Relaxed structures from a DFT study of Cl substituting for Si at the Σ3 (111)[1-10] symmetric tilt grain boundary in fluorite NiSi2

They can include metastable forms and reference structures, such as a clean host or a free molecule. Learned potentials proposed many of the starting structures, and made any amorphous part.

A periodic cell (ClNi70Si139), relaxed in r2SCAN with the first 14 atoms held:
210
Lattice="9.5214 -3.2983 0 7.6171 6.5966 0 0 0 32.7343" pbc="T T T"
Si 1.904 0 1.201
Si 5.713 0 1.201
Si 9.521 0 1.201
Si 3.809 3.298 1.201
Si 7.617 3.298 1.201
Si 11.426 3.298 1.201
Si 15.234 3.298 1.201
Si 1.904 0 31.534
Si 5.713 0 31.534
Si 9.521 0 31.534
Si 3.809 3.298 31.534
Si 7.617 3.298 31.534
Si 11.426 3.298 31.534
Si 15.234 3.298 31.534
Ni 3.808 -1.098 2.079
Ni 7.616 -1.099 2.073
Ni 11.425 -1.098 2.079
Ni 5.712 2.201 2.073
Ni 9.522 2.2 2.073
Ni 13.33 2.2 2.079
Ni 7.617 5.498 2.078
Si 7.617 1.101 2.647
Si 9.52 -2.197 2.651
Si 3.809 1.101 2.652
Si 11.426 1.101 2.652
Si 5.713 4.399 2.653
Si 9.521 4.398 2.651
Si 13.33 4.4 2.653
Si 3.806 -1.106 4.307
Si 7.615 -1.104 4.302
Si 11.43 -1.107 4.307
Si 5.715 2.198 4.302
Si 9.525 2.192 4.301
Si 13.331 2.194 4.306
Si 7.619 5.497 4.306
Ni 9.52 -2.196 5.106
Ni 3.818 1.094 5.106
Ni 7.618 1.096 5.093
Ni 11.428 1.091 5.103
Ni 5.718 4.396 5.103
Ni 9.519 4.388 5.104
Ni 13.328 4.394 5.104
Si 1.905 -0.005 5.809
Si 5.722 -0.005 5.828
Si 9.519 0.002 5.828
Si 3.814 3.295 5.823
Si 7.616 3.288 5.828
Si 11.427 3.29 5.823
Si 15.233 3.296 5.823
Si 9.519 -2.198 7.406
Si 3.822 1.091 7.407
Si 7.62 1.091 7.399
Si 11.43 1.087 7.406
Si 5.719 4.392 7.406
Si 9.519 4.381 7.405
Si 13.329 4.39 7.406
Ni 1.907 -0.008 8.14
Ni 5.734 -0.008 8.185
Ni 9.516 0.005 8.184
Ni 3.822 3.292 8.169
Ni 7.614 3.276 8.184
Ni 11.427 3.281 8.168
Ni 15.231 3.296 8.169
Si 3.813 -1.108 8.908
Si 11.43 -1.108 8.908
Si 13.334 2.19 8.944
Si 7.622 5.489 8.909
Si 7.629 -1.111 8.965
Si 5.713 2.187 8.966
Si 9.525 2.197 8.965
Si 1.91 -0.011 10.476
Si 5.742 -0.015 10.53
Si 9.52 0.012 10.528
Si 3.814 3.29 10.513
Si 7.606 3.27 10.53
Si 11.433 3.287 10.512
Si 15.238 3.287 10.513
Ni 3.821 -1.106 11.187
Ni 11.423 -1.106 11.186
Ni 7.622 5.478 11.188
Ni 7.647 -1.126 11.298
Ni 5.691 2.174 11.3
Ni 9.528 2.217 11.297
Ni 13.335 2.188 11.264
Si 11.431 1.08 12.04
Si 5.726 4.392 12.04
Si 13.328 4.392 12.039
Si 9.564 -2.237 12.051
Si 3.769 1.071 12.052
Si 7.622 1.089 12.063
Si 9.533 4.434 12.051
Si 3.868 -1.144 13.569
Si 11.429 -1.049 13.566
Si 7.569 5.454 13.575
Si 13.334 2.186 13.713
Si 7.646 -1.111 13.753
Si 5.701 2.164 13.754
Si 9.514 2.206 13.752
Ni 9.55 -2.221 14.285
Ni 3.786 1.07 14.288
Ni 7.62 1.089 14.287
Ni 11.422 1.111 14.27
Ni 5.699 4.365 14.27
Ni 9.527 4.409 14.284
Ni 13.361 4.381 14.27
Si 5.727 -0.017 15.161
Si 9.527 0 15.16
Si 3.806 3.295 15.153
Si 7.614 3.287 15.159
Si 11.443 3.29 15.152
Si 15.239 3.276 15.152
Cl 1.929 0.003 15.71
Si 5.711 -0.002 17.566
Si 9.528 -0.027 17.566
Si 3.815 3.271 17.563
Si 7.64 3.293 17.566
Si 11.421 3.299 17.562
Si 15.26 3.293 17.562
Si 1.915 -0.01 17.872
Ni 7.626 1.087 18.445
Ni 11.431 1.094 18.438
Ni 5.717 4.379 18.44
Ni 13.347 4.384 18.438
Ni 9.528 -2.21 18.499
Ni 3.821 1.089 18.501
Ni 9.53 4.383 18.499
Si 7.619 -1.106 19.045
Si 5.732 2.19 19.047
Si 9.528 2.176 19.045
Si 13.338 2.186 19.019
Si 3.852 -1.131 19.071
Si 11.435 -1.074 19.073
Si 7.592 5.465 19.072
Si 9.522 -2.202 20.723
Si 3.827 1.096 20.724
Si 7.626 1.091 20.683
Si 11.434 1.097 20.681
Si 5.717 4.386 20.682
Si 9.53 4.38 20.723
Si 13.344 4.386 20.681
Ni 3.823 -1.112 21.498
Ni 7.617 -1.104 21.497
Ni 11.435 -1.101 21.499
Ni 5.729 2.197 21.498
Ni 9.531 2.18 21.497
Ni 13.338 2.19 21.479
Ni 7.619 5.485 21.498
Si 1.913 -0.008 22.216
Si 5.722 -0.004 22.222
Si 9.527 -0.01 22.222
Si 3.82 3.295 22.218
Si 7.629 3.288 22.222
Si 11.438 3.286 22.218
Si 15.238 3.29 22.217
Si 3.817 -1.107 23.803
Si 7.62 -1.104 23.802
Si 11.431 -1.102 23.803
Si 5.722 2.195 23.803
Si 9.528 2.189 23.802
Si 13.336 2.192 23.791
Si 7.621 5.489 23.803
Ni 1.909 -0.006 24.559
Ni 5.716 -0.004 24.568
Ni 9.524 -0.008 24.568
Ni 3.815 3.295 24.563
Ni 7.625 3.291 24.568
Ni 11.432 3.289 24.563
Ni 15.236 3.292 24.562
Si 9.524 -2.207 25.329
Si 3.811 1.095 25.329
Si 7.62 1.093 25.333
Si 11.429 1.092 25.33
Si 5.718 4.392 25.33
Si 9.527 4.392 25.329
Si 13.333 4.392 25.331
Si 1.905 -0.004 26.91
Si 5.713 -0.004 26.915
Si 9.521 -0.005 26.915
Si 3.809 3.295 26.913
Si 7.619 3.294 26.915
Si 11.427 3.293 26.912
Si 15.234 3.294 26.912
Ni 9.522 -2.204 27.632
Ni 3.808 1.096 27.632
Ni 7.618 1.095 27.636
Ni 11.426 1.095 27.633
Ni 5.714 4.394 27.634
Ni 9.524 4.395 27.632
Ni 13.33 4.394 27.633
Si 3.809 -1.102 28.432
Si 7.617 -1.104 28.431
Si 11.425 -1.104 28.431
Si 5.713 2.195 28.431
Si 9.522 2.195 28.432
Si 13.33 2.195 28.431
Si 7.618 5.493 28.432
Si 9.522 -2.197 30.084
Si 3.808 1.102 30.084
Si 7.618 1.101 30.086
Si 11.426 1.102 30.085
Si 5.713 4.4 30.084
Si 9.522 4.4 30.084
Si 13.331 4.4 30.084
Ni 3.809 -1.097 30.66
Ni 7.617 -1.098 30.659
Ni 11.425 -1.098 30.659
Ni 5.712 2.2 30.659
Ni 9.522 2.201 30.659
Ni 13.33 2.2 30.659
Ni 7.617 5.498 30.66

A periodic cell (ClNi70Si139), relaxed in r2SCAN with the first 14 atoms held:
210
Lattice="9.5214 -3.2983 0 7.6171 6.5966 0 0 0 32.7343" pbc="T T T"
Si 1.904 0 1.201
Si 5.713 0 1.201
Si 9.521 0 1.201
Si 3.809 3.298 1.201
Si 7.617 3.298 1.201
Si 11.426 3.298 1.201
Si 15.234 3.298 1.201
Si 1.904 0 31.534
Si 5.713 0 31.534
Si 9.521 0 31.534
Si 3.809 3.298 31.534
Si 7.617 3.298 31.534
Si 11.426 3.298 31.534
Si 15.234 3.298 31.534
Ni 3.81 -1.099 2.075
Ni 7.617 -1.1 2.073
Ni 11.425 -1.099 2.075
Ni 5.712 2.2 2.072
Ni 9.521 2.199 2.075
Ni 13.328 2.2 2.072
Ni 7.618 5.496 2.073
Si 9.521 -2.2 2.648
Si 3.808 1.099 2.648
Si 7.616 1.098 2.643
Si 11.425 1.099 2.648
Si 5.712 4.399 2.644
Si 9.523 4.397 2.647
Si 13.331 4.397 2.65
Si 3.815 -1.118 4.303
Si 7.622 -1.122 4.301
Si 11.428 -1.121 4.302
Si 5.716 2.179 4.3
Si 9.527 2.177 4.302
Si 13.332 2.18 4.3
Si 7.624 5.474 4.301
Ni 9.526 -2.227 5.097
Ni 3.812 1.081 5.096
Ni 7.621 1.076 5.093
Ni 11.432 1.076 5.098
Ni 5.714 4.379 5.091
Ni 9.532 4.374 5.098
Ni 13.337 4.377 5.098
Si 1.911 -0.024 5.817
Si 5.715 -0.022 5.815
Si 9.525 -0.027 5.81
Si 3.815 3.277 5.822
Si 7.62 3.276 5.805
Si 11.436 3.273 5.819
Si 15.238 3.275 5.823
Si 9.53 -2.242 7.401
Si 3.811 1.07 7.401
Si 7.62 1.06 7.397
Si 11.434 1.059 7.401
Si 5.716 4.366 7.397
Si 9.535 4.358 7.4
Si 13.339 4.364 7.404
Ni 9.527 -0.048 8.147
Ni 7.619 3.262 8.14
Ni 1.917 -0.041 8.158
Ni 5.711 -0.032 8.159
Ni 3.818 3.268 8.171
Ni 11.445 3.255 8.164
Ni 15.24 3.261 8.174
Si 3.819 -1.142 8.938
Si 7.619 -1.132 8.929
Si 11.435 -1.139 8.932
Si 5.721 2.163 8.932
Si 9.53 2.155 8.893
Si 7.63 5.456 8.92
Si 13.345 2.159 8.961
Si 9.542 -0.057 10.508
Si 1.927 -0.034 10.516
Si 5.709 -0.042 10.514
Si 7.623 3.25 10.481
Si 11.458 3.237 10.516
Si 3.82 3.251 10.535
Si 15.252 3.258 10.525
Ni 3.83 -1.153 11.238
Ni 7.615 -1.14 11.217
Ni 11.441 -1.143 11.209
Ni 5.733 2.146 11.233
Ni 9.534 2.159 11.156
Ni 7.631 5.443 11.208
Ni 13.352 2.157 11.279
Si 9.549 -2.236 12.033
Si 7.643 1.052 12.012
Si 5.74 4.344 12.031
Si 9.539 4.345 11.992
Si 11.435 1.021 12.082
Si 3.797 1.066 12.089
Si 13.354 4.361 12.053
Si 9.547 2.14 13.503
Si 7.678 5.384 13.631
Si 3.84 -1.157 13.657
Si 7.65 -1.197 13.664
Si 5.732 2.129 13.657
Si 13.348 2.105 13.722
Ni 9.572 4.265 14.224
Ni 9.541 -2.409 14.258
Ni 3.867 1.018 14.323
Ni 7.645 1.026 14.257
Ni 5.784 4.334 14.263
Ni 13.336 4.317 14.288
Ni 11.428 1.111 14.362
Si 1.983 -0.228 15.127
Si 5.774 -0.075 15.146
Si 15.242 3.208 15.136
Si 3.957 3.257 15.147
Cl 10.694 -0.841 15.191
Si 7.67 3.253 15.158
Si 11.418 3.264 15.197
Si 9.335 0.847 15.656
Si 1.886 0.002 17.551
Si 5.704 0.035 17.572
Si 13.327 0.045 17.568
Si 7.608 3.323 17.587
Si 11.419 3.327 17.597
Si 15.234 3.338 17.555
Si 9.483 0.083 17.837
Ni 3.789 1.122 18.433
Ni 9.509 -2.153 18.455
Ni 7.56 1.149 18.535
Ni 11.436 1.134 18.503
Ni 5.709 4.441 18.454
Ni 9.511 4.419 18.47
Ni 13.326 4.428 18.453
Si 3.799 -1.071 19.028
Si 7.61 5.534 19.038
Si 7.579 -1.076 19.085
Si 11.438 -1.083 19.063
Si 5.665 2.247 19.054
Si 9.506 2.246 19.115
Si 13.336 2.239 19.053
Si 9.517 -2.174 20.692
Si 3.801 1.124 20.677
Si 11.43 1.128 20.726
Si 5.706 4.429 20.689
Si 9.518 4.426 20.703
Si 13.327 4.423 20.691
Si 7.595 1.132 20.751
Ni 3.806 -1.074 21.484
Ni 7.612 -1.077 21.508
Ni 11.421 -1.078 21.499
Ni 5.689 2.233 21.505
Ni 9.516 2.222 21.515
Ni 13.331 2.23 21.504
Ni 7.613 5.523 21.489
Si 1.903 0.023 22.219
Si 5.703 0.026 22.223
Si 9.519 0.019 22.231
Si 13.319 0.03 22.231
Si 7.604 3.327 22.227
Si 11.424 3.328 22.227
Si 15.234 3.321 22.226
Si 3.805 -1.08 23.797
Si 7.613 -1.082 23.81
Si 11.421 -1.082 23.805
Si 5.701 2.222 23.809
Si 9.517 2.218 23.814
Si 13.328 2.22 23.807
Si 7.614 5.518 23.799
Ni 1.901 0.015 24.566
Ni 5.705 0.019 24.567
Ni 9.516 0.017 24.575
Ni 13.319 0.021 24.576
Ni 7.608 3.318 24.568
Ni 11.422 3.32 24.57
Ni 15.232 3.315 24.573
Si 9.517 -2.184 25.335
Si 3.801 1.117 25.334
Si 7.609 1.117 25.333
Si 11.417 1.119 25.337
Si 5.704 4.415 25.337
Si 9.514 4.415 25.334
Si 13.325 4.416 25.334
Si 1.899 0.009 26.915
Si 5.705 0.011 26.915
Si 9.516 0.01 26.919
Si 13.322 0.012 26.921
Si 7.61 3.31 26.916
Si 11.42 3.311 26.917
Si 15.23 3.308 26.919
Ni 9.518 -2.189 27.638
Ni 3.802 1.109 27.636
Ni 7.61 1.11 27.636
Ni 11.419 1.112 27.64
Ni 5.707 4.407 27.64
Ni 9.515 4.408 27.637
Ni 13.325 4.409 27.637
Si 3.803 -1.091 28.433
Si 7.613 -1.091 28.433
Si 11.42 -1.09 28.433
Si 5.706 2.207 28.433
Si 9.514 2.208 28.433
Si 13.325 2.209 28.434
Si 7.612 5.506 28.435
Si 9.522 -2.195 30.087
Si 3.808 1.103 30.086
Si 7.617 1.103 30.086
Si 11.425 1.103 30.089
Si 5.713 4.401 30.088
Si 9.521 4.402 30.087
Si 13.33 4.401 30.087
Ni 3.808 -1.097 30.66
Ni 7.617 -1.097 30.66
Ni 11.426 -1.097 30.66
Ni 5.712 2.201 30.66
Ni 9.521 2.202 30.661
Ni 13.33 2.202 30.662
Ni 7.617 5.5 30.662

A slab (ClNi70Si139), relaxed in r2SCAN with the first 14 atoms held:
210
Lattice="9.5214 -3.2983 0 7.6171 6.5966 0 0 0 43.03" pbc="T T F"
Si 1.901 0.006 20.323
Si 5.709 0.006 20.323
Si 9.518 0.006 20.323
Si 13.326 0.006 20.323
Si 7.613 3.304 20.323
Si 11.422 3.304 20.323
Si 15.231 3.304 20.323
Si 1.901 0.006 22.709
Si 5.709 0.006 22.709
Si 9.518 0.006 22.709
Si 13.326 0.006 22.709
Si 7.613 3.304 22.709
Si 11.422 3.304 22.709
Si 15.231 3.304 22.709
Cl 1.917 0.015 4.335
Si 1.918 0.018 6.415
Si 5.718 0.022 6.485
Si 9.535 0.009 6.484
Si 3.822 3.307 6.483
Si 7.639 3.322 6.485
Si 11.431 3.321 6.482
Si 15.257 3.321 6.483
Ni 9.531 -2.176 7.218
Ni 3.826 1.121 7.22
Ni 7.63 1.119 7.19
Ni 11.44 1.121 7.192
Ni 5.724 4.417 7.193
Ni 9.534 4.413 7.219
Ni 13.345 4.416 7.192
Si 3.823 -1.08 7.87
Si 7.626 -1.077 7.891
Si 11.439 -1.078 7.87
Si 5.73 2.222 7.892
Si 9.536 2.215 7.891
Si 13.344 2.219 7.884
Si 7.63 5.518 7.869
Si 9.535 -2.184 9.482
Si 3.82 1.114 9.482
Si 7.629 1.115 9.472
Si 11.438 1.115 9.472
Si 5.725 4.413 9.473
Si 9.534 4.414 9.482
Si 13.342 4.413 9.472
Ni 3.823 -1.086 10.262
Ni 7.628 -1.081 10.264
Ni 11.438 -1.082 10.261
Ni 5.728 2.214 10.265
Ni 9.532 2.212 10.265
Ni 13.342 2.214 10.261
Ni 7.627 5.512 10.261
Si 1.915 0.015 11.022
Si 5.722 0.015 11.029
Si 9.533 0.014 11.029
Si 13.342 0.015 11.025
Si 7.629 3.315 11.029
Si 11.437 3.312 11.025
Si 15.244 3.314 11.025
Si 3.816 -1.088 12.582
Si 7.623 -1.086 12.582
Si 11.431 -1.085 12.582
Si 5.72 2.21 12.583
Si 9.526 2.211 12.583
Si 13.335 2.211 12.58
Si 7.621 5.509 12.582
Ni 1.91 0.013 13.354
Ni 5.718 0.013 13.363
Ni 9.527 0.013 13.362
Ni 13.337 0.013 13.359
Ni 7.623 3.312 13.363
Ni 11.43 3.311 13.359
Ni 15.239 3.313 13.359
Si 9.526 -2.186 14.129
Si 3.812 1.113 14.129
Si 7.622 1.113 14.131
Si 11.431 1.112 14.129
Si 5.718 4.412 14.129
Si 9.527 4.411 14.129
Si 13.334 4.41 14.129
Si 1.903 0.009 15.702
Si 5.712 0.009 15.706
Si 9.521 0.009 15.706
Si 13.329 0.009 15.704
Si 7.616 3.308 15.706
Si 11.424 3.308 15.704
Si 15.234 3.308 15.704
Ni 9.52 -2.19 16.431
Ni 3.806 1.109 16.431
Ni 7.616 1.109 16.434
Ni 11.425 1.109 16.432
Ni 5.711 4.407 16.431
Ni 9.52 4.408 16.431
Ni 13.328 4.406 16.432
Si 3.807 -1.089 17.223
Si 7.616 -1.09 17.223
Si 11.424 -1.09 17.223
Si 5.71 2.209 17.222
Si 9.52 2.209 17.223
Si 13.329 2.209 17.223
Si 7.616 5.507 17.223
Si 9.519 -2.196 18.883
Si 3.805 1.103 18.883
Si 7.614 1.102 18.885
Si 11.423 1.102 18.883
Si 5.71 4.401 18.883
Si 9.519 4.401 18.883
Si 13.327 4.401 18.883
Ni 3.806 -1.095 19.449
Ni 7.615 -1.096 19.448
Ni 11.423 -1.095 19.449
Ni 5.709 2.203 19.448
Ni 9.519 2.203 19.448
Ni 13.327 2.203 19.449
Ni 7.614 5.501 19.449
Ni 3.807 -1.094 23.587
Ni 7.614 -1.096 23.586
Ni 11.423 -1.095 23.586
Ni 5.709 2.204 23.587
Ni 9.52 2.204 23.587
Ni 13.328 2.203 23.588
Ni 7.615 5.501 23.587
Si 7.614 1.103 24.146
Si 9.519 -2.195 24.151
Si 3.806 1.104 24.152
Si 11.424 1.103 24.152
Si 5.711 4.403 24.152
Si 9.52 4.402 24.152
Si 13.327 4.401 24.152
Si 3.808 -1.087 25.813
Si 7.616 -1.091 25.813
Si 11.424 -1.089 25.813
Si 5.709 2.21 25.813
Si 9.522 2.211 25.813
Si 13.329 2.21 25.814
Si 7.616 5.507 25.813
Ni 9.52 -2.191 26.604
Ni 3.806 1.111 26.606
Ni 7.616 1.11 26.596
Ni 11.426 1.109 26.606
Ni 5.712 4.409 26.606
Ni 9.522 4.409 26.606
Ni 13.327 4.408 26.606
Si 1.904 0.01 27.332
Si 5.713 0.012 27.325
Si 9.52 0.009 27.324
Si 13.33 0.011 27.331
Si 7.618 3.308 27.325
Si 11.425 3.307 27.331
Si 15.233 3.309 27.332
Si 9.521 -2.19 28.907
Si 3.808 1.114 28.909
Si 7.619 1.111 28.9
Si 11.427 1.108 28.91
Si 5.716 4.411 28.91
Si 9.526 4.41 28.909
Si 13.328 4.411 28.91
Ni 1.906 0.012 29.68
Ni 5.716 0.017 29.665
Ni 9.519 0.008 29.664
Ni 13.335 0.014 29.678
Ni 7.624 3.307 29.666
Ni 11.428 3.305 29.678
Ni 15.233 3.312 29.678
Si 3.816 -1.09 30.449
Si 11.427 -1.084 30.449
Si 7.616 -1.086 30.454
Si 5.719 2.212 30.454
Si 9.524 2.204 30.453
Si 13.333 2.21 30.468
Si 7.617 5.505 30.451
Si 1.908 0.009 32.019
Si 5.71 0.013 32.005
Si 9.524 0 32.004
Si 13.337 0.011 32.02
Si 7.628 3.31 32.004
Si 11.429 3.303 32.019
Si 15.234 3.309 32.019
Ni 3.82 -1.094 32.753
Ni 7.612 -1.086 32.767
Ni 11.428 -1.083 32.754
Ni 5.725 2.213 32.767
Ni 9.526 2.196 32.765
Ni 13.334 2.208 32.79
Ni 7.615 5.5 32.756
Si 9.536 -2.2 33.559
Si 3.799 1.1 33.559
Si 7.62 1.107 33.571
Si 11.428 1.09 33.585
Si 5.732 4.413 33.587
Si 9.526 4.418 33.557
Si 13.318 4.414 33.586
Si 7.614 -1.082 35.138
Si 5.729 2.213 35.138
Si 9.524 2.196 35.137
Si 3.79 -1.081 35.19
Si 11.435 -1.116 35.19
Si 13.335 2.209 35.16
Si 7.644 5.522 35.192
Ni 9.487 -2.163 35.785
Ni 3.857 1.128 35.785
Ni 11.426 1.136 35.848
Ni 5.694 4.387 35.849
Ni 9.524 4.357 35.783
Ni 13.364 4.395 35.849
Ni 7.621 1.108 35.852
Si 5.691 0.007 36.548
Si 9.539 -0.016 36.547
Si 7.636 3.33 36.546
Si 3.796 3.28 36.554
Si 11.418 3.333 36.552
Si 15.271 3.303 36.556

A slab (ClNi70Si139), relaxed in r2SCAN with the first 14 atoms held:
210
Lattice="9.5214 -3.2983 0 7.6171 6.5966 0 0 0 43.03" pbc="T T F"
Si 1.901 0.006 20.323
Si 5.709 0.006 20.323
Si 9.518 0.006 20.323
Si 13.326 0.006 20.323
Si 7.613 3.304 20.323
Si 11.422 3.304 20.323
Si 15.231 3.304 20.323
Si 1.901 0.006 22.709
Si 5.709 0.006 22.709
Si 9.518 0.006 22.709
Si 13.326 0.006 22.709
Si 7.613 3.304 22.709
Si 11.422 3.304 22.709
Si 15.231 3.304 22.709
Si 1.924 0.017 6.49
Si 5.732 0.017 6.49
Si 9.541 0.017 6.49
Si 3.828 3.315 6.49
Si 7.637 3.315 6.49
Si 11.445 3.315 6.49
Si 15.254 3.315 6.49
Ni 9.54 -2.181 7.197
Ni 3.827 1.118 7.197
Ni 7.635 1.118 7.197
Ni 11.444 1.118 7.197
Ni 5.731 4.416 7.197
Ni 9.54 4.416 7.197
Ni 13.348 4.416 7.197
Si 3.827 -1.081 7.888
Si 7.636 -1.081 7.888
Si 11.444 -1.081 7.888
Si 5.731 2.218 7.888
Si 9.54 2.218 7.888
Si 13.348 2.218 7.888
Si 7.636 5.516 7.888
Si 9.537 -2.185 9.477
Si 3.824 1.114 9.477
Si 7.633 1.114 9.477
Si 11.441 1.114 9.477
Si 5.728 4.412 9.477
Si 9.537 4.412 9.477
Si 13.345 4.412 9.477
Ni 3.824 -1.085 10.259
Ni 7.632 -1.085 10.259
Ni 11.441 -1.085 10.259
Ni 5.728 2.213 10.259
Ni 9.537 2.213 10.259
Ni 13.345 2.213 10.259
Ni 7.632 5.511 10.259
Si 1.918 0.014 11.03
Si 5.727 0.014 11.03
Si 9.535 0.014 11.03
Si 13.344 0.014 11.03
Si 7.631 3.312 11.03
Si 11.44 3.312 11.03
Si 15.248 3.312 11.03
Si 3.817 -1.088 12.582
Si 7.625 -1.088 12.582
Si 11.434 -1.088 12.582
Si 5.721 2.21 12.582
Si 9.529 2.21 12.582
Si 13.338 2.21 12.582
Si 7.625 5.508 12.582
Ni 1.912 0.012 13.361
Ni 5.721 0.012 13.361
Ni 9.529 0.012 13.361
Ni 13.338 0.012 13.361
Ni 7.625 3.31 13.361
Ni 11.433 3.31 13.361
Ni 15.242 3.31 13.361
Si 9.528 -2.187 14.131
Si 3.815 1.111 14.131
Si 7.624 1.111 14.131
Si 11.432 1.111 14.131
Si 5.72 4.41 14.131
Si 9.528 4.41 14.131
Si 13.337 4.41 14.131
Si 1.905 0.008 15.706
Si 5.713 0.008 15.706
Si 9.522 0.008 15.706
Si 13.33 0.008 15.706
Si 7.618 3.307 15.706
Si 11.426 3.307 15.706
Si 15.235 3.307 15.706
Ni 9.521 -2.191 16.434
Ni 3.808 1.108 16.434
Ni 7.617 1.108 16.434
Ni 11.425 1.108 16.434
Ni 5.712 4.406 16.434
Ni 9.521 4.406 16.434
Ni 13.329 4.406 16.434
Si 3.808 -1.09 17.224
Si 7.617 -1.09 17.224
Si 11.425 -1.09 17.224
Si 5.713 2.208 17.224
Si 9.521 2.208 17.224
Si 13.33 2.208 17.224
Si 7.617 5.506 17.224
Si 9.519 -2.195 18.884
Si 3.806 1.103 18.884
Si 7.614 1.103 18.885
Si 11.423 1.103 18.884
Si 5.71 4.401 18.884
Si 9.519 4.401 18.884
Si 13.327 4.401 18.884
Ni 3.806 -1.095 19.45
Ni 7.614 -1.096 19.45
Ni 11.423 -1.095 19.45
Ni 5.71 2.203 19.45
Ni 9.519 2.203 19.45
Ni 13.327 2.203 19.45
Ni 7.615 5.501 19.45
Ni 3.806 -1.096 23.587
Ni 7.614 -1.097 23.585
Ni 11.422 -1.095 23.584
Ni 5.71 2.203 23.584
Ni 9.52 2.203 23.584
Ni 13.327 2.202 23.587
Ni 7.616 5.502 23.589
Si 3.805 1.104 24.147
Si 7.615 1.102 24.148
Si 9.519 -2.194 24.153
Si 11.423 1.103 24.151
Si 5.711 4.401 24.15
Si 9.519 4.4 24.153
Si 13.327 4.4 24.151
Si 3.807 -1.093 25.813
Si 7.618 -1.093 25.812
Si 11.425 -1.092 25.811
Si 5.715 2.207 25.811
Si 9.526 2.207 25.811
Si 13.332 2.207 25.813
Si 7.619 5.508 25.815
Ni 9.521 -2.187 26.61
Ni 3.809 1.107 26.596
Ni 7.621 1.106 26.596
Ni 11.428 1.104 26.602
Ni 5.717 4.405 26.602
Ni 9.52 4.401 26.61
Ni 13.329 4.405 26.604
Si 1.906 0.007 27.325
Si 5.715 0.01 27.322
Si 9.523 0.012 27.335
Si 13.334 0.007 27.326
Si 7.617 3.301 27.335
Si 11.427 3.301 27.33
Si 15.235 3.305 27.329
Si 9.526 -2.185 28.913
Si 3.813 1.11 28.9
Si 7.624 1.105 28.901
Si 11.434 1.105 28.907
Si 5.723 4.406 28.907
Si 9.523 4.397 28.912
Si 13.334 4.407 28.907
Ni 1.91 0.005 29.665
Ni 5.719 0.015 29.66
Ni 9.529 0.019 29.686
Ni 3.822 3.308 29.669
Ni 7.617 3.291 29.685
Ni 11.433 3.299 29.672
Ni 15.239 3.306 29.673
Si 3.819 -1.096 30.435
Si 7.62 -1.089 30.446
Si 11.438 -1.093 30.442
Si 7.624 5.496 30.445
Si 5.711 2.201 30.475
Si 9.53 2.213 30.478
Si 13.338 2.203 30.461
Si 1.916 -0.001 32
Si 5.722 0.008 31.996
Si 9.534 0.02 32.023
Si 3.819 3.305 32.011
Si 7.612 3.288 32.025
Si 11.439 3.295 32.011
Si 15.248 3.298 32.007
Ni 3.835 -1.103 32.73
Ni 11.442 -1.094 32.741
Ni 7.627 5.484 32.747
Ni 7.625 -1.093 32.757
Ni 5.694 2.187 32.813
Ni 9.534 2.23 32.816
Ni 13.346 2.2 32.789
Si 9.546 -2.21 33.532
Si 3.779 1.077 33.617
Si 7.621 1.107 33.561
Si 11.433 1.087 33.572
Si 5.734 4.4 33.577
Si 9.537 4.446 33.623
Si 13.345 4.402 33.562
Si 3.885 -1.136 35.069
Si 7.62 -1.067 35.126
Si 11.416 -1.094 35.141
Si 7.607 5.498 35.144
Si 5.665 2.168 35.192
Si 13.338 2.2 35.164
Si 9.534 2.278 35.199
Ni 9.478 -2.176 35.751
Ni 7.628 1.139 35.822
Ni 11.42 1.13 35.828
Ni 5.685 4.361 35.838
Ni 13.374 4.399 35.848
Ni 3.771 1.023 35.901
Ni 9.57 4.492 35.917
Si 9.53 -0.025 36.525
Si 15.279 3.293 36.547
Si 5.759 -0.005 36.568
Si 13.301 -0.021 36.57
Si 7.627 3.337 36.565
Si 11.464 3.295 36.587
Cl 2.403 -0.277 37.464
